Relaxed structures from a DFT study of InAs (F-43m); in tension along [100]

They can include metastable forms, forms that only their symmetry keeps from distorting, and reference structures, such as a clean host or a free molecule. Many lattices were held, and may come from another functional.

The crystal (InAs), relaxed in r2SCAN with its tensile strain held at 1% and its other strains free:
{"group": "I-4m2", "cell": {"a": 4.305, "c": 6.171}, "sites": [["As", "2d", 0, 0.5, 0.75], ["In", "2a", 0, 0, 0]]}

The crystal (InAs), relaxed in r2SCAN with its tensile strain held at 2.5% and its other strains free:
{"group": "I-4m2", "cell": {"a": 4.283, "c": 6.263}, "sites": [["As", "2d", 0, 0.5, 0.75], ["In", "2a", 0, 0, 0]]}

The crystal (InAs), relaxed in r2SCAN with its tensile strain held at 5% and its other strains free:
{"group": "I-4m2", "cell": {"a": 4.249, "c": 6.415}, "sites": [["As", "2d", 0, 0.5, 0.75], ["In", "2a", 0, 0, 0]]}

The crystal (InAs), relaxed in r2SCAN with its tensile strain held at 7.5% and its other strains free:
{"group": "I-4m2", "cell": {"a": 4.217, "c": 6.568}, "sites": [["As", "2d", 0, 0.5, 0.75], ["In", "2a", 0, 0, 0]]}

The crystal (InAs), relaxed in r2SCAN with its tensile strain held at 10% and its other strains free:
{"group": "I-4m2", "cell": {"a": 4.188, "c": 6.721}, "sites": [["As", "2d", 0, 0.5, 0.75], ["In", "2a", 0, 0, 0]]}

The crystal (InAs), relaxed in r2SCAN with its tensile strain held at 12.5% and its other strains free:
{"group": "I-4m2", "cell": {"a": 4.162, "c": 6.874}, "sites": [["As", "2d", 0, 0.5, 0.75], ["In", "2a", 0, 0, 0]]}

The crystal (InAs), relaxed in r2SCAN with its tensile strain held at 15% and its other strains free:
{"group": "I-4m2", "cell": {"a": 4.139, "c": 7.027}, "sites": [["As", "2d", 0, 0.5, 0.75], ["In", "2a", 0, 0, 0]]}

The crystal (InAs), relaxed in r2SCAN with its tensile strain held at 17.5% and its other strains free:
{"group": "I-4m2", "cell": {"a": 4.118, "c": 7.179}, "sites": [["As", "2d", 0, 0.5, 0.75], ["In", "2a", 0, 0, 0]]}

The crystal (InAs), relaxed in r2SCAN with its tensile strain held at 20% and its other strains free:
{"group": "I-4m2", "cell": {"a": 4.099, "c": 7.332}, "sites": [["As", "2d", 0, 0.5, 0.75], ["In", "2a", 0, 0, 0]]}

The crystal (InAs), relaxed in r2SCAN with its tensile strain held at 22.5% and its other strains free:
{"group": "I-4m2", "cell": {"a": 4.08, "c": 7.485}, "sites": [["As", "2d", 0, 0.5, 0.75], ["In", "2a", 0, 0, 0]]}

The crystal (InAs), relaxed in r2SCAN with its tensile strain held at 25% and its other strains free:
{"group": "I-4m2", "cell": {"a": 4.061, "c": 7.638}, "sites": [["As", "2d", 0, 0.5, 0.75], ["In", "2a", 0, 0, 0]]}

The crystal (InAs), relaxed in r2SCAN with its tensile strain held at 27.5% and its other strains free:
{"group": "I-4m2", "cell": {"a": 4.04, "c": 7.79}, "sites": [["As", "2d", 0, 0.5, 0.75], ["In", "2a", 0, 0, 0]]}

The crystal (InAs), relaxed in r2SCAN with its tensile strain held at 30% and its other strains free:
{"group": "I-4m2", "cell": {"a": 4.013, "c": 7.943}, "sites": [["As", "2d", 0, 0.5, 0.75], ["In", "2a", 0, 0, 0]]}

The crystal (InAs), relaxed in r2SCAN with its tensile strain held at 35% and its other strains free:
{"group": "I-4m2", "cell": {"a": 3.951, "c": 8.248}, "sites": [["As", "2d", 0, 0.5, 0.75], ["In", "2a", 0, 0, 0]]}

The crystal (InAs), relaxed in r2SCAN with its tensile strain held at 37.5% and its other strains free:
{"group": "I-4m2", "cell": {"a": 3.884, "c": 8.401}, "sites": [["As", "2d", 0, 0.5, 0.75], ["In", "2a", 0, 0, 0]]}

The crystal (InAs), relaxed in r2SCAN with its tensile strain held at 32.5% and its other strains free:
{"group": "I-4m2", "cell": {"a": 3.983, "c": 8.096}, "sites": [["As", "2d", 0, 0.5, 0.75], ["In", "2a", 0, 0, 0]]}

The crystal (InAs), relaxed in PBEsol with its tensile strain held at 1% and its other strains free:
{"group": "I-4m2", "cell": {"a": 4.289, "c": 6.147}, "sites": [["As", "2d", 0, 0.5, 0.75], ["In", "2a", 0, 0, 0]]}

The crystal (InAs), relaxed in PBEsol with its tensile strain held at 2.5% and its other strains free:
{"group": "I-4m2", "cell": {"a": 4.266, "c": 6.239}, "sites": [["As", "2d", 0, 0.5, 0.75], ["In", "2a", 0, 0, 0]]}

The crystal (InAs), relaxed in PBEsol with its tensile strain held at 5% and its other strains free:
{"group": "I-4m2", "cell": {"a": 4.231, "c": 6.391}, "sites": [["As", "2d", 0, 0.5, 0.75], ["In", "2a", 0, 0, 0]]}

The crystal (InAs), relaxed in PBEsol with its tensile strain held at 7.5% and its other strains free:
{"group": "I-4m2", "cell": {"a": 4.199, "c": 6.543}, "sites": [["As", "2d", 0, 0.5, 0.75], ["In", "2a", 0, 0, 0]]}

The crystal (InAs), relaxed in PBEsol with its tensile strain held at 10% and its other strains free:
{"group": "I-4m2", "cell": {"a": 4.168, "c": 6.695}, "sites": [["As", "2d", 0, 0.5, 0.75], ["In", "2a", 0, 0, 0]]}

The crystal (InAs), relaxed in PBEsol with its tensile strain held at 12.5% and its other strains free:
{"group": "I-4m2", "cell": {"a": 4.142, "c": 6.847}, "sites": [["As", "2d", 0, 0.5, 0.75], ["In", "2a", 0, 0, 0]]}

The crystal (InAs), relaxed in PBEsol with its tensile strain held at 15% and its other strains free:
{"group": "I-4m2", "cell": {"a": 4.117, "c": 6.999}, "sites": [["As", "2d", 0, 0.5, 0.75], ["In", "2a", 0, 0, 0]]}

The crystal (InAs), relaxed in PBEsol with its tensile strain held at 17.5% and its other strains free:
{"group": "I-4m2", "cell": {"a": 4.093, "c": 7.152}, "sites": [["As", "2d", 0, 0.5, 0.75], ["In", "2a", 0, 0, 0]]}

The crystal (InAs), relaxed in PBEsol with its tensile strain held at 20% and its other strains free:
{"group": "I-4m2", "cell": {"a": 4.068, "c": 7.304}, "sites": [["As", "2d", 0, 0.5, 0.75], ["In", "2a", 0, 0, 0]]}

The crystal (InAs), relaxed in PBEsol with its tensile strain held at 22.5% and its other strains free:
{"group": "I-4m2", "cell": {"a": 4.045, "c": 7.456}, "sites": [["As", "2d", 0, 0.5, 0.75], ["In", "2a", 0, 0, 0]]}

The crystal (InAs), relaxed in PBEsol with its tensile strain held at 25% and its other strains free:
{"group": "I-4m2", "cell": {"a": 4.017, "c": 7.608}, "sites": [["As", "2d", 0, 0.5, 0.75], ["In", "2a", 0, 0, 0]]}

The crystal (InAs), relaxed in PBEsol with its tensile strain held at 27.5% and its other strains free:
{"group": "I-4m2", "cell": {"a": 3.984, "c": 7.76}, "sites": [["As", "2d", 0, 0.5, 0.75], ["In", "2a", 0, 0, 0]]}

The crystal (InAs), relaxed in PBEsol with its tensile strain held at 32.5% and its other strains free:
{"group": "I-4m2", "cell": {"a": 3.907, "c": 8.065}, "sites": [["As", "2d", 0, 0.5, 0.75], ["In", "2a", 0, 0, 0]]}

The crystal (InAs), relaxed in PBEsol with its tensile strain held at 30% and its other strains free:
{"group": "I-4m2", "cell": {"a": 3.951, "c": 7.912}, "sites": [["As", "2d", 0, 0.5, 0.75], ["In", "2a", 0, 0, 0]]}

The crystal (InAs), relaxed in RPBE with the lattice free:
{"group": "F-43m", "cell": {"a": 6.255}, "sites": [["As", "4c", 0.25, 0.25, 0.25], ["In", "4a", 0, 0, 0]]}

The crystal (InAs), relaxed in RPBE with its tensile strain held at 1% and its other strains free:
{"group": "I-4m2", "cell": {"a": 4.409, "c": 6.318}, "sites": [["As", "2d", 0, 0.5, 0.75], ["In", "2a", 0, 0, 0]]}

The crystal (InAs), relaxed in RPBE with its tensile strain held at 2.5% and its other strains free:
{"group": "I-4m2", "cell": {"a": 4.387, "c": 6.411}, "sites": [["As", "2d", 0, 0.5, 0.75], ["In", "2a", 0, 0, 0]]}

The crystal (InAs), relaxed in RPBE with its tensile strain held at 5% and its other strains free:
{"group": "I-4m2", "cell": {"a": 4.355, "c": 6.568}, "sites": [["As", "2d", 0, 0.5, 0.75], ["In", "2a", 0, 0, 0]]}

The crystal (InAs), relaxed in RPBE with its tensile strain held at 7.5% and its other strains free:
{"group": "I-4m2", "cell": {"a": 4.327, "c": 6.724}, "sites": [["As", "2d", 0, 0.5, 0.75], ["In", "2a", 0, 0, 0]]}

The crystal (InAs), relaxed in RPBE with its tensile strain held at 10% and its other strains free:
{"group": "I-4m2", "cell": {"a": 4.299, "c": 6.881}, "sites": [["As", "2d", 0, 0.5, 0.75], ["In", "2a", 0, 0, 0]]}

The crystal (InAs), relaxed in RPBE with its tensile strain held at 12.5% and its other strains free:
{"group": "I-4m2", "cell": {"a": 4.276, "c": 7.037}, "sites": [["As", "2d", 0, 0.5, 0.75], ["In", "2a", 0, 0, 0]]}

The crystal (InAs), relaxed in RPBE with its tensile strain held at 15% and its other strains free:
{"group": "I-4m2", "cell": {"a": 4.254, "c": 7.193}, "sites": [["As", "2d", 0, 0.5, 0.75], ["In", "2a", 0, 0, 0]]}

The crystal (InAs), relaxed in RPBE with its tensile strain held at 17.5% and its other strains free:
{"group": "I-4m2", "cell": {"a": 4.235, "c": 7.35}, "sites": [["As", "2d", 0, 0.5, 0.75], ["In", "2a", 0, 0, 0]]}

The crystal (InAs), relaxed in RPBE with its tensile strain held at 20% and its other strains free:
{"group": "I-4m2", "cell": {"a": 4.215, "c": 7.506}, "sites": [["As", "2d", 0, 0.5, 0.75], ["In", "2a", 0, 0, 0]]}

The crystal (InAs), relaxed in RPBE with its tensile strain held at 22.5% and its other strains free:
{"group": "I-4m2", "cell": {"a": 4.197, "c": 7.662}, "sites": [["As", "2d", 0, 0.5, 0.75], ["In", "2a", 0, 0, 0]]}

The crystal (InAs), relaxed in RPBE with its tensile strain held at 25% and its other strains free:
{"group": "I-4m2", "cell": {"a": 4.179, "c": 7.819}, "sites": [["As", "2d", 0, 0.5, 0.75], ["In", "2a", 0, 0, 0]]}

The crystal (InAs), relaxed in RPBE with its tensile strain held at 27.5% and its other strains free:
{"group": "I-4m2", "cell": {"a": 4.153, "c": 7.975}, "sites": [["As", "2d", 0, 0.5, 0.75], ["In", "2a", 0, 0, 0]]}

The crystal (InAs), relaxed in RPBE with its tensile strain held at 30% and its other strains free:
{"group": "I-4m2", "cell": {"a": 4.126, "c": 8.132}, "sites": [["As", "2d", 0, 0.5, 0.75], ["In", "2a", 0, 0, 0]]}

The crystal (InAs), relaxed in RPBE with its tensile strain held at 35% and its other strains free:
{"group": "I-4m2", "cell": {"a": 4.058, "c": 8.444}, "sites": [["As", "2d", 0, 0.5, 0.75], ["In", "2a", 0, 0, 0]]}

The crystal (InAs), relaxed in RPBE with its tensile strain held at 37.5% and its other strains free:
{"group": "I-4m2", "cell": {"a": 3.997, "c": 8.601}, "sites": [["As", "2d", 0, 0.5, 0.75], ["In", "2a", 0, 0, 0]]}

The crystal (InAs), relaxed in RPBE with its tensile strain held at 32.5% and its other strains free:
{"group": "I-4m2", "cell": {"a": 4.096, "c": 8.288}, "sites": [["As", "2d", 0, 0.5, 0.75], ["In", "2a", 0, 0, 0]]}
